Relaxed surfaces of CaSn2O5 (Cmcm)

Miller indices refer to the conventional cell with roughly a = 4.0 Å, b = 10.6 Å, c = 10.8 Å. A slab's termination, or an adsorbate's site, needn't be the most stable one. Unless it was free, the lattice is the bulk crystal's, which may come from another functional.

A (100) slab (12 Ca, 60 O and 24 Sn atoms), relaxed in r2SCAN:
96
Lattice="10.7318 0 0 0 10.7701 0 0 0 24.8846" pbc="T T F"
Ca 8.049 2.17 7.298
Ca 2.683 8.601 7.298
O 6.528 0.513 7.383
O 9.57 0.513 7.383
O 1.162 10.258 7.383
O 4.204 10.258 7.383
O 2.683 2.087 7.483
O 5.812 3.098 7.495
O 10.285 3.098 7.495
O 0.446 7.672 7.495
O 4.92 7.672 7.495
O 8.049 8.683 7.483
Sn 0.727 1.418 7.67
Sn 4.639 1.418 7.67
Sn 6.093 9.352 7.67
Sn 10.004 9.352 7.67
O 8.049 3.249 9.318
O 2.683 7.521 9.318
Sn 6.01 3.936 9.376
Sn 10.088 3.936 9.376
O 1.173 4.896 9.392
O 4.193 4.896 9.392
O 6.539 5.874 9.392
O 9.559 5.874 9.392
Sn 0.644 6.834 9.376
Sn 4.722 6.834 9.376
Ca 2.683 3.324 9.538
Ca 8.049 7.446 9.538
O 0.673 1.975 9.595
O 4.693 1.975 9.595
O 6.039 8.795 9.595
O 10.059 8.795 9.595
Ca 8.049 2.083 11.331
Ca 2.683 8.687 11.331
O 5.923 3.295 11.379
O 10.175 3.295 11.379
O 0.557 7.475 11.379
O 4.809 7.475 11.379
O 6.529 0.534 11.561
O 9.569 0.534 11.561
Sn 0.703 1.404 11.563
Sn 4.663 1.404 11.563
O 2.683 2.136 11.57
O 8.049 8.634 11.57
Sn 6.069 9.366 11.563
Sn 10.029 9.366 11.563
O 1.163 10.236 11.561
O 4.203 10.236 11.561
O 8.049 3.249 13.315
Sn 6.069 3.981 13.321
Sn 10.029 3.981 13.321
O 1.163 4.851 13.324
O 4.203 4.851 13.324
O 6.529 5.919 13.324
O 9.569 5.919 13.324
Sn 0.703 6.789 13.321
Sn 4.663 6.789 13.321
O 2.683 7.521 13.315
O 0.557 2.09 13.506
O 4.809 2.09 13.506
O 5.923 8.68 13.506
O 10.175 8.68 13.506
Ca 2.683 3.302 13.554
Ca 8.049 7.468 13.554
Ca 8.049 2.061 15.347
O 6.039 3.41 15.29
O 10.059 3.41 15.29
O 0.673 7.36 15.29
O 4.693 7.36 15.29
Ca 2.683 8.709 15.347
O 6.539 0.489 15.493
O 9.559 0.489 15.493
Sn 0.644 1.449 15.509
Sn 4.722 1.449 15.509
Sn 6.01 9.321 15.509
Sn 10.088 9.321 15.509
O 1.173 10.281 15.493
O 4.193 10.281 15.493
O 2.683 2.136 15.567
O 8.049 8.635 15.567
Sn 6.093 3.967 17.215
Sn 10.004 3.967 17.215
Sn 0.727 6.803 17.215
Sn 4.639 6.803 17.215
O 0.446 2.287 17.39
O 4.92 2.287 17.39
O 8.049 3.298 17.401
O 2.683 7.472 17.401
O 5.812 8.483 17.39
O 10.285 8.483 17.39
O 1.162 4.872 17.501
O 4.204 4.872 17.501
O 6.528 5.898 17.501
O 9.57 5.898 17.501
Ca 2.683 3.216 17.586
Ca 8.049 7.555 17.586
